Relaxed surfaces of HfCoAl2 (Cmcm)

Miller indices refer to the conventional cell with roughly a = 4.0 Å, b = 9.4 Å, c = 6.7 Å. A slab's termination, or an adsorbate's site, needn't be the most stable one. Unless it was free, the lattice is the bulk crystal's, which may come from another functional.

A (010) slab (12 Al, 6 Co and 6 Hf atoms), relaxed in r2SCAN:
24
Lattice="3.9634 0 0 0 6.6046 0 0 0 27.7125" pbc="T T F"
Hf 0 4.953 7.819
Al 1.982 0.404 8.232
Al 1.982 2.898 8.232
Co 0 1.651 8.766
Co 1.982 4.953 9.423
Al 0 3.609 10.243
Al 0 6.298 10.243
Hf 1.982 1.651 10.938
Hf 1.982 4.953 12.166
Al 0 0.343 12.888
Al 0 2.959 12.888
Co 1.982 1.651 13.51
Co 0 4.953 14.203
Al 1.982 3.645 14.824
Al 1.982 6.262 14.824
Hf 0 1.651 15.547
Hf 0 4.953 16.774
Al 1.982 0.307 17.47
Al 1.982 2.995 17.47
Co 0 1.651 18.29
Co 1.982 4.953 18.947
Al 0 3.707 19.48
Al 0 6.2 19.48
Hf 1.982 1.651 19.894

A (130) slab (20 Al, 10 Co and 10 Hf atoms), relaxed in r2SCAN:
40
Lattice="6.6046 0 0 0 7.5548 0 0 0 26.5962" pbc="T T F"
Co 4.953 6.266 7.824
Hf 4.953 3.502 8.125
Al 3.592 0.743 8.237
Al 6.315 0.743 8.237
Al 0.388 5.452 8.531
Al 2.914 5.452 8.531
Hf 1.651 2.773 9.016
Co 1.651 7.382 9.312
Co 4.953 1.924 9.974
Hf 4.953 6.601 10.269
Al 3.647 3.841 10.755
Al 6.259 3.841 10.755
Al 0.338 1.065 10.996
Al 2.965 1.065 10.996
Hf 1.651 5.871 11.366
Co 1.651 2.987 11.748
Co 4.953 5.051 12.399
Hf 4.953 2.198 12.831
Al 3.652 6.963 13.138
Al 6.255 6.963 13.138
Al 0.35 4.195 13.458
Al 2.953 4.195 13.458
Hf 1.651 1.406 13.765
Co 1.651 6.108 14.198
Co 4.953 0.616 14.848
Hf 4.953 5.288 15.23
Al 3.64 2.539 15.601
Al 6.267 2.539 15.601
Al 0.345 7.318 15.842
Al 2.957 7.318 15.842
Hf 1.651 4.557 16.327
Co 1.651 1.68 16.622
Co 4.953 3.776 17.285
Hf 4.953 0.83 17.58
Al 3.69 5.706 18.066
Al 6.217 5.706 18.066
Al 0.29 2.861 18.359
Al 3.013 2.861 18.359
Hf 1.651 0.102 18.471
Co 1.651 4.893 18.773

A (112) slab (20 Al, 10 Co and 10 Hf atoms), relaxed in r2SCAN:
40
Lattice="5.0654 0 0 -1.9644 9.8406 0 0 0 26.0172" pbc="T T F"
Al 3.004 0.914 7.492
Co -0.172 8.725 7.73
Al -0.479 6.352 7.863
Hf -0.545 3.451 8.11
Al 2.034 5.034 8.078
Hf 2.117 8.022 8.408
Co 1.908 2.722 8.599
Al 0.498 0.693 8.652
Co 3.198 6.107 9.97
Al -0.477 8.115 9.97
Hf 2.928 0.776 10.408
Al 3.04 3.698 10.476
Al 0.5 2.428 10.642
Hf 0.579 5.329 10.688
Co 0.248 0.034 11.062
Al 2.013 7.813 11.221
Al 3.031 5.472 12.393
Co 1.716 3.407 12.469
Al 1.482 1 12.896
Hf -0.585 7.953 12.854
Al 2.032 9.595 13.121
Hf 4.1 2.642 13.163
Co 1.799 7.187 13.548
Al 0.484 5.123 13.625
Al 1.501 2.781 14.796
Co 0.165 0.72 14.955
Hf 2.936 5.266 15.329
Al 3.015 8.167 15.375
Al 0.475 6.896 15.541
Hf 0.587 9.819 15.61
Al 3.992 2.48 16.047
Co 0.317 4.488 16.047
Al 4.982 0.061 17.366
Co 1.607 7.873 17.418
Hf 1.398 2.572 17.61
Al 1.481 5.561 17.939
Hf -1.005 7.143 17.907
Al 3.994 4.243 18.154
Co 3.687 1.87 18.288
Al 0.51 9.68 18.526

A (021) slab (12 Al, 6 Co and 6 Hf atoms), relaxed in r2SCAN:
24
Lattice="3.9634 0 0 1.9817 8.0841 0 0 0 25.5611" pbc="T T F"
Hf 3.963 1.082 7.766
Al 3.963 7.118 7.996
Al 1.982 3.293 8.328
Co 1.982 5.838 8.396
Al 3.963 4.873 9.397
Co 3.963 2.472 9.681
Al 1.982 1.09 9.938
Hf 1.982 7.092 10.455
Hf 1.982 3.696 11.252
Al 3.963 1.609 11.918
Co 1.982 0.185 12.169
Al 3.963 5.867 12.16
Co 1.982 5.152 13.392
Al 1.982 7.555 13.401
Al 3.963 3.728 13.644
Hf 1.982 1.641 14.309
Hf 3.963 6.33 15.106
Al 1.982 4.248 15.623
Co 3.963 2.865 15.88
Al 3.963 0.464 16.164
Al 1.982 2.045 17.233
Co 3.963 7.583 17.165
Al 1.982 6.303 17.566
Hf 3.963 4.255 17.795

A (041) slab (20 Al, 10 Co and 10 Hf atoms), relaxed in r2SCAN:
40
Lattice="3.9634 0 0 1.9817 14.0077 0 0 0 25.3887" pbc="T T F"
Al 1.982 12.761 7.621
Co 3.963 1.125 8.248
Al 1.982 2.446 8.172
Al 1.982 10.238 8.326
Hf 3.963 4.449 8.451
Co 3.963 11.569 8.535
Hf 3.963 8.053 8.585
Al 3.963 13.945 8.983
Al 1.982 6.286 9.622
Co 1.982 8.641 10.15
Hf 1.982 12.294 10.436
Al 3.963 10.159 10.474
Hf 3.963 1.745 10.562
Al 1.982 3.874 10.607
Co 3.963 5.322 10.712
Al 3.963 7.657 11.36
Al 1.982 0.131 11.889
Co 1.982 2.447 12.527
Al 3.963 3.874 12.642
Hf 1.982 5.98 12.654
Hf 1.982 9.557 12.735
Al 3.963 11.663 12.746
Co 1.982 13.089 12.862
Al 3.963 1.398 13.499
Al 3.963 7.879 14.029
Co 3.963 10.214 14.677
Al 1.982 11.662 14.782
Hf 3.963 13.791 14.827
Al 3.963 5.377 14.915
Hf 1.982 3.243 14.953
Co 1.982 6.895 15.239
Al 1.982 9.251 15.766
Al 3.963 1.591 16.406
Hf 3.963 7.483 16.804
Co 3.963 3.967 16.854
Hf 3.963 11.088 16.938
Co 1.982 0.403 17.141
Al 1.982 5.299 17.062
Al 1.982 13.09 17.216
Al 1.982 2.775 17.767

A (170) slab (36 Al, 18 Co and 18 Hf atoms), relaxed in r2SCAN:
72
Lattice="6.6046 0 0 0 14.6341 0 0 0 26.4434" pbc="T T F"
Al 3.63 12.205 7.611
Al 6.276 12.205 7.611
Hf 1.651 14.312 7.814
Co 4.953 10.228 7.912
Co 4.953 13.992 8.611
Al 3.707 1.436 8.842
Al 6.2 1.436 8.842
Al 0.409 9.762 8.809
Al 2.893 9.762 8.809
Co 1.651 11.969 8.816
Hf 4.953 7.79 8.984
Hf 1.651 3.535 9.068
Co 1.651 1.05 9.942
Co 4.953 3.147 9.976
Al 3.675 5.237 10.065
Al 6.232 5.237 10.065
Hf 1.651 7.338 10.105
Hf 4.953 11.383 10.099
Al 0.291 13.547 10.097
Al 3.011 13.547 10.097
Co 1.651 4.751 11.263
Co 4.953 6.925 11.281
Hf 1.651 11.057 11.311
Hf 4.953 0.583 11.407
Al 0.307 2.684 11.358
Al 2.996 2.684 11.358
Al 3.647 8.964 11.409
Al 6.26 8.964 11.409
Hf 1.651 0.185 12.514
Hf 4.953 4.357 12.643
Al 0.331 6.453 12.567
Al 2.971 6.453 12.567
Co 1.651 8.51 12.615
Co 4.953 10.643 12.59
Al 3.649 12.714 12.61
Al 6.258 12.714 12.61
Hf 1.651 3.943 13.801
Al 0.347 10.22 13.834
Al 2.955 10.22 13.834
Co 4.953 14.425 13.828
Al 3.634 1.847 13.876
Al 6.273 1.847 13.876
Hf 4.953 8.115 13.93
Co 1.651 12.292 13.853
Hf 1.651 7.718 15.036
Al 0.345 13.97 15.035
Al 2.958 13.97 15.035
Al 3.609 5.617 15.086
Al 6.298 5.617 15.086
Hf 4.953 11.878 15.132
Co 1.651 1.376 15.162
Co 4.953 3.55 15.181
Hf 4.953 0.963 16.338
Al 3.594 9.388 16.346
Al 6.313 9.388 16.346
Hf 1.651 11.552 16.344
Al 0.373 3.063 16.379
Al 2.93 3.063 16.379
Co 1.651 5.153 16.468
Co 4.953 7.251 16.501
Hf 4.953 4.766 17.376
Hf 1.651 0.51 17.459
Al 0.404 6.865 17.601
Al 2.898 6.865 17.601
Co 4.953 10.966 17.627
Al 3.711 13.172 17.634
Al 6.196 13.172 17.634
Co 1.651 8.943 17.832
Co 1.651 12.707 18.532
Hf 4.953 8.623 18.629
Al 0.328 10.729 18.832
Al 2.974 10.729 18.832
